Relaxed structures from a DFT study of Al on C's site next to interstitial H in C (Fd-3m)

They can include metastable forms, forms that only their symmetry keeps from distorting, and reference structures, such as a clean host or a free molecule. Many lattices were held, and may come from another functional. Learned potentials proposed many of the starting structures, and made any amorphous part.

A supercell with the defect (1 Al, 215 C and 1 H atoms), relaxed in r2SCAN:
217
Lattice="0 0 10.6793 0 -10.6793 0 10.6793 0 0" pbc="T T T"
C 0.443 -10.238 0.441
C 4.008 -10.236 0.442
C 7.564 -10.236 0.444
C 2.22 -8.481 0.416
C 5.787 -8.457 0.442
C 9.341 -8.457 0.443
C 0.435 -6.681 0.419
C 4.031 -6.67 0.416
C 7.558 -6.676 0.439
C 2.231 -4.884 0.419
C 5.788 -4.893 0.441
C 9.307 -4.895 0.406
C 0.445 -3.077 0.406
C 4.008 -3.112 0.443
C 7.563 -3.112 0.443
C 2.227 -1.328 0.439
C 5.786 -1.334 0.444
C 9.341 -1.333 0.443
C 3.118 -9.353 1.329
C 6.674 -9.348 1.332
C 10.231 -9.349 1.334
C 1.345 -7.6 1.296
C 4.903 -7.567 1.329
C 8.446 -7.568 1.331
C 3.15 -5.795 1.296
C 6.673 -5.785 1.333
C 10.17 -5.775 1.268
C 4.899 -4.001 1.334
C 8.447 -4.005 1.328
C 1.326 -3.941 1.268
C 3.118 -2.216 1.331
C 6.677 -2.224 1.333
C 10.235 -2.218 1.329
C 1.335 -0.444 1.333
C 4.898 -0.444 1.332
C 8.453 -0.447 1.333
H 1.129 -5.58 1.975
C 2.335 -6.785 2.09
C 0.355 -4.805 2.061
C 2.225 -10.236 2.223
C 5.792 -10.242 2.224
C 9.339 -10.241 2.224
C 0.439 -8.464 2.225
C 4.029 -8.479 2.224
C 7.558 -8.461 2.224
C 5.787 -6.675 2.223
C 9.328 -6.678 2.221
C 4.014 -4.888 2.224
C 7.562 -4.895 2.223
C 2.229 -3.098 2.221
C 5.791 -3.109 2.224
C 9.345 -3.116 2.223
C 0.445 -1.332 2.223
C 4.011 -1.328 2.223
C 7.567 -1.338 2.224
C 4.907 -9.357 3.112
C 8.433 -9.365 3.117
C 1.331 -9.35 3.114
C 3.145 -7.594 3.095
C 6.672 -7.567 3.114
C 10.18 -7.61 3.13
C 4.9 -5.78 3.114
C 8.448 -5.789 3.115
C 3.161 -3.95 3.129
C 6.677 -4.003 3.114
C 10.243 -4.014 3.123
C 1.339 -2.218 3.115
C 4.916 -2.203 3.117
C 8.457 -2.227 3.114
C 3.117 -0.442 3.114
C 6.679 -0.449 3.116
C 10.233 -0.447 3.115
Al 1.438 -5.887 3.358
C 0.441 -10.239 4.007
C 4.008 -10.235 4.005
C 7.556 -10.245 4.004
C 2.218 -8.465 4.005
C 5.785 -8.458 4.005
C 9.303 -8.492 4.001
C 4.015 -6.668 4.005
C 7.558 -6.679 4.007
C 5.79 -4.891 4.006
C 9.34 -4.911 4.013
C 0.461 -3.111 4.013
C 4.043 -3.074 4.001
C 7.568 -3.116 4.005
C 2.229 -1.329 4.007
C 5.796 -1.327 4.004
C 9.346 -1.338 4.005
C 0.251 -6.836 4.156
C 2.386 -4.701 4.155
C 10.223 -9.36 4.9
C 3.113 -9.345 4.896
C 6.671 -9.348 4.897
C 1.299 -7.611 4.94
C 4.895 -7.563 4.896
C 8.436 -7.574 4.903
C 6.674 -5.785 4.897
C 10.18 -5.814 4.948
C 3.161 -5.749 4.939
C 1.364 -3.95 4.948
C 4.91 -3.994 4.9
C 8.455 -4.007 4.896
C 3.125 -2.207 4.903
C 6.68 -2.222 4.896
C 10.237 -2.226 4.896
C 8.452 -0.45 4.896
C 1.335 -0.444 4.897
C 4.899 -0.441 4.897
C 2.224 -10.236 5.789
C 5.784 -10.233 5.786
C 9.339 -10.242 5.787
C 0.44 -8.491 5.821
C 4.003 -8.452 5.784
C 7.556 -8.46 5.789
C 2.22 -6.67 5.797
C 5.787 -6.674 5.789
C 9.304 -6.677 5.826
C 0.445 -4.895 5.799
C 4.041 -4.889 5.82
C 7.562 -4.896 5.789
C 2.228 -3.074 5.826
C 5.793 -3.11 5.787
C 9.346 -3.117 5.785
C 0.446 -1.332 5.789
C 4.011 -1.326 5.789
C 7.566 -1.336 5.785
C 1.33 -9.362 6.692
C 4.893 -9.343 6.675
C 8.45 -9.348 6.677
C 3.114 -7.563 6.676
C 6.67 -7.567 6.678
C 10.223 -7.574 6.692
C 1.333 -5.783 6.684
C 4.912 -5.78 6.692
C 8.433 -5.789 6.696
C 3.124 -3.993 6.692
C 6.677 -4.002 6.677
C 10.233 -4.004 6.679
C 1.339 -2.203 6.695
C 4.899 -2.22 6.676
C 8.455 -2.225 6.674
C 3.117 -0.44 6.678
C 6.674 -0.445 6.675
C 10.231 -0.448 6.677
C 0.444 -10.243 7.572
C 4.005 -10.232 7.565
C 7.562 -10.236 7.565
C 2.223 -8.457 7.567
C 5.782 -8.455 7.565
C 9.337 -8.461 7.571
C 0.44 -6.677 7.57
C 4.008 -6.673 7.567
C 7.552 -6.676 7.574
C 2.228 -4.89 7.57
C 5.793 -4.893 7.572
C 9.338 -4.895 7.568
C 0.445 -3.108 7.568
C 4.012 -3.108 7.571
C 7.565 -3.113 7.563
C 2.226 -1.323 7.574
C 5.786 -1.333 7.565
C 9.343 -1.336 7.563
C 3.116 -9.344 8.453
C 6.673 -9.345 8.455
C 10.23 -9.35 8.456
C 1.333 -7.567 8.454
C 4.895 -7.565 8.453
C 8.447 -7.569 8.456
C 3.117 -5.783 8.454
C 6.672 -5.785 8.456
C 10.229 -5.785 8.453
C 1.335 -4 8.453
C 4.9 -4 8.456
C 8.45 -4.002 8.452
C 3.119 -2.218 8.456
C 6.675 -2.223 8.455
C 10.232 -2.221 8.452
C 1.335 -0.442 8.456
C 4.896 -0.443 8.455
C 8.453 -0.446 8.455
C 2.224 -10.238 9.338
C 5.785 -10.234 9.344
C 9.342 -10.236 9.345
C 0.442 -8.461 9.339
C 4.006 -8.456 9.34
C 7.562 -8.457 9.345
C 2.226 -6.676 9.338
C 5.788 -6.674 9.338
C 9.336 -6.677 9.337
C 0.441 -4.891 9.336
C 4.011 -4.892 9.339
C 7.556 -4.895 9.336
C 2.228 -3.107 9.337
C 5.787 -3.112 9.345
C 9.34 -3.11 9.337
C 0.445 -1.326 9.336
C 4.007 -1.332 9.345
C 7.564 -1.334 9.344
C 1.335 -9.358 10.22
C 4.895 -9.344 10.233
C 8.452 -9.347 10.234
C 3.118 -7.568 10.223
C 6.672 -7.567 10.231
C 10.228 -7.57 10.224
C 1.333 -5.782 10.22
C 4.908 -5.785 10.22
C 8.434 -5.784 10.214
C 3.121 -3.999 10.224
C 6.674 -4.003 10.233
C 10.226 -3.997 10.216
C 1.334 -2.204 10.214
C 4.897 -2.222 10.234
C 8.453 -2.223 10.233
C 3.117 -0.443 10.231
C 6.674 -0.445 10.234
C 10.232 -0.445 10.233

The perfect crystal (C), relaxed in r2SCAN with the lattice held:
{"group": "Fd-3m", "origin": 2, "cell": {"a": 3.56}, "sites": [["C", "8b", 0.125, 0.125, 0.625]]}

A supercell with the defect (1 Al and 215 C atoms, charge -1), relaxed in r2SCAN:
216
Lattice="0 0 10.6793 0 -10.6793 0 10.6793 0 0" pbc="T T T"
C 0.445 -10.237 0.441
C 4.008 -10.239 0.442
C 7.565 -10.234 0.444
C 2.223 -8.483 0.416
C 5.79 -8.458 0.442
C 9.346 -8.454 0.445
C 0.446 -6.674 0.438
C 4.034 -6.673 0.416
C 7.562 -6.675 0.441
C 2.224 -4.896 0.438
C 5.788 -4.895 0.441
C 9.316 -4.897 0.416
C 0.448 -3.086 0.416
C 4.004 -3.116 0.445
C 7.56 -3.112 0.441
C 2.225 -1.333 0.441
C 5.784 -1.336 0.444
C 9.342 -1.33 0.441
C 3.12 -9.356 1.329
C 6.676 -9.347 1.333
C 10.235 -9.346 1.335
C 1.357 -7.598 1.301
C 4.906 -7.57 1.329
C 8.453 -7.564 1.335
C 3.148 -5.807 1.301
C 6.675 -5.785 1.333
C 10.201 -5.762 1.301
C 1.313 -3.971 1.301
C 4.896 -4.005 1.335
C 8.443 -3.999 1.329
C 3.115 -2.223 1.335
C 6.673 -2.223 1.333
C 10.229 -2.214 1.329
C 1.335 -0.445 1.333
C 4.897 -0.446 1.333
C 8.452 -0.443 1.333
C 2.357 -6.807 2.093
C 0.313 -4.763 2.092
C 2.227 -10.238 2.223
C 5.792 -10.241 2.225
C 9.341 -10.237 2.224
C 0.446 -8.461 2.225
C 4.034 -8.483 2.227
C 7.562 -8.458 2.224
C 5.788 -6.676 2.223
C 9.338 -6.674 2.225
C 4.012 -4.896 2.225
C 7.562 -4.893 2.223
C 2.224 -3.109 2.225
C 5.788 -3.111 2.224
C 9.316 -3.086 2.227
C 0.444 -1.332 2.223
C 4.009 -1.332 2.224
C 7.558 -1.328 2.225
C 4.91 -9.36 3.112
C 8.439 -9.36 3.117
C 1.335 -9.348 3.115
C 3.148 -7.598 3.092
C 6.675 -7.566 3.115
C 10.201 -7.598 3.137
Al 1.334 -5.784 3.115
C 4.898 -5.785 3.115
C 8.451 -5.785 3.115
C 3.148 -3.971 3.137
C 6.675 -4.003 3.115
C 10.201 -3.971 3.092
C 1.335 -2.221 3.115
C 4.91 -2.21 3.117
C 8.439 -2.21 3.112
C 3.116 -0.445 3.115
C 6.675 -0.445 3.114
C 10.233 -0.445 3.115
C 0.444 -10.238 4.006
C 4.009 -10.237 4.005
C 7.558 -10.241 4.004
C 2.224 -8.461 4.003
C 5.788 -8.458 4.005
C 9.316 -8.484 4.002
C 4.012 -6.674 4.003
C 7.562 -6.676 4.006
C 5.788 -4.893 4.006
C 9.338 -4.896 4.003
C 0.446 -3.109 4.003
C 4.034 -3.086 4.002
C 7.562 -3.112 4.005
C 2.227 -1.332 4.006
C 5.792 -1.328 4.004
C 9.341 -1.333 4.005
C 0.313 -6.807 4.136
C 2.357 -4.763 4.136
C 10.229 -9.356 4.9
C 3.115 -9.346 4.894
C 6.673 -9.347 4.896
C 1.313 -7.598 4.928
C 4.896 -7.564 4.894
C 8.443 -7.57 4.9
C 3.148 -5.763 4.928
C 6.675 -5.785 4.896
C 10.201 -5.807 4.928
C 1.357 -3.972 4.928
C 4.906 -3.999 4.9
C 8.453 -4.005 4.894
C 3.121 -2.214 4.9
C 6.676 -2.223 4.896
C 10.235 -2.224 4.894
C 1.335 -0.445 4.896
C 4.897 -0.443 4.896
C 8.452 -0.447 4.896
C 2.226 -10.237 5.788
C 5.785 -10.234 5.785
C 9.342 -10.239 5.787
C 0.448 -8.484 5.813
C 4.004 -8.454 5.783
C 7.56 -8.458 5.787
C 2.224 -6.674 5.791
C 5.788 -6.675 5.788
C 9.316 -6.672 5.813
C 0.446 -4.896 5.791
C 4.034 -4.897 5.813
C 7.562 -4.895 5.788
C 2.223 -3.086 5.813
C 5.79 -3.112 5.787
C 9.346 -3.116 5.783
C 0.445 -1.333 5.788
C 4.008 -1.33 5.787
C 7.565 -1.336 5.785
C 1.332 -9.36 6.69
C 4.894 -9.344 6.674
C 8.453 -9.346 6.676
C 3.115 -7.564 6.676
C 6.673 -7.566 6.677
C 10.229 -7.57 6.686
C 1.335 -5.785 6.678
C 4.91 -5.782 6.69
C 8.439 -5.788 6.689
C 3.121 -3.999 6.685
C 6.676 -4.003 6.677
C 10.235 -4.005 6.676
C 1.338 -2.21 6.689
C 4.896 -2.223 6.676
C 8.455 -2.225 6.674
C 3.117 -0.443 6.677
C 6.675 -0.445 6.675
C 10.233 -0.447 6.677
C 0.446 -10.242 7.571
C 4.006 -10.234 7.564
C 7.564 -10.235 7.565
C 2.225 -8.458 7.567
C 5.784 -8.455 7.564
C 9.342 -8.458 7.569
C 0.444 -6.676 7.567
C 4.009 -6.675 7.567
C 7.558 -6.674 7.571
C 2.227 -4.893 7.567
C 5.792 -4.895 7.571
C 9.341 -4.895 7.567
C 0.445 -3.112 7.567
C 4.008 -3.112 7.569
C 7.565 -3.114 7.564
C 2.225 -1.328 7.571
C 5.786 -1.334 7.565
C 9.344 -1.336 7.564
C 3.117 -9.347 8.453
C 6.675 -9.345 8.454
C 10.233 -9.347 8.456
C 1.335 -7.566 8.454
C 4.897 -7.566 8.453
C 8.452 -7.566 8.456
C 3.116 -5.785 8.454
C 6.675 -5.785 8.454
C 10.233 -5.785 8.454
C 1.335 -4.003 8.454
C 4.897 -4.003 8.456
C 8.452 -4.003 8.453
C 3.117 -2.223 8.456
C 6.675 -2.224 8.454
C 10.233 -2.223 8.453
C 1.335 -0.445 8.454
C 4.895 -0.445 8.454
C 8.454 -0.445 8.454
C 2.225 -10.241 9.337
C 5.786 -10.235 9.343
C 9.344 -10.234 9.344
C 0.445 -8.458 9.341
C 4.008 -8.458 9.339
C 7.565 -8.455 9.344
C 2.227 -6.676 9.341
C 5.792 -6.674 9.337
C 9.341 -6.675 9.341
C 0.444 -4.893 9.341
C 4.009 -4.895 9.341
C 7.558 -4.895 9.337
C 2.226 -3.112 9.341
C 5.784 -3.114 9.344
C 9.342 -3.112 9.339
C 0.446 -1.328 9.337
C 4.006 -1.336 9.344
C 7.564 -1.334 9.343
C 1.338 -9.36 10.219
C 4.896 -9.346 10.233
C 8.455 -9.344 10.234
C 3.12 -7.57 10.223
C 6.676 -7.566 10.232
C 10.235 -7.564 10.233
C 1.335 -5.785 10.231
C 4.91 -5.787 10.219
C 8.439 -5.782 10.219
C 3.115 -4.005 10.233
C 6.673 -4.003 10.232
C 10.229 -3.999 10.223
C 1.332 -2.21 10.219
C 4.894 -2.225 10.234
C 8.453 -2.223 10.232
C 3.117 -0.446 10.232
C 6.675 -0.445 10.233
C 10.233 -0.443 10.232
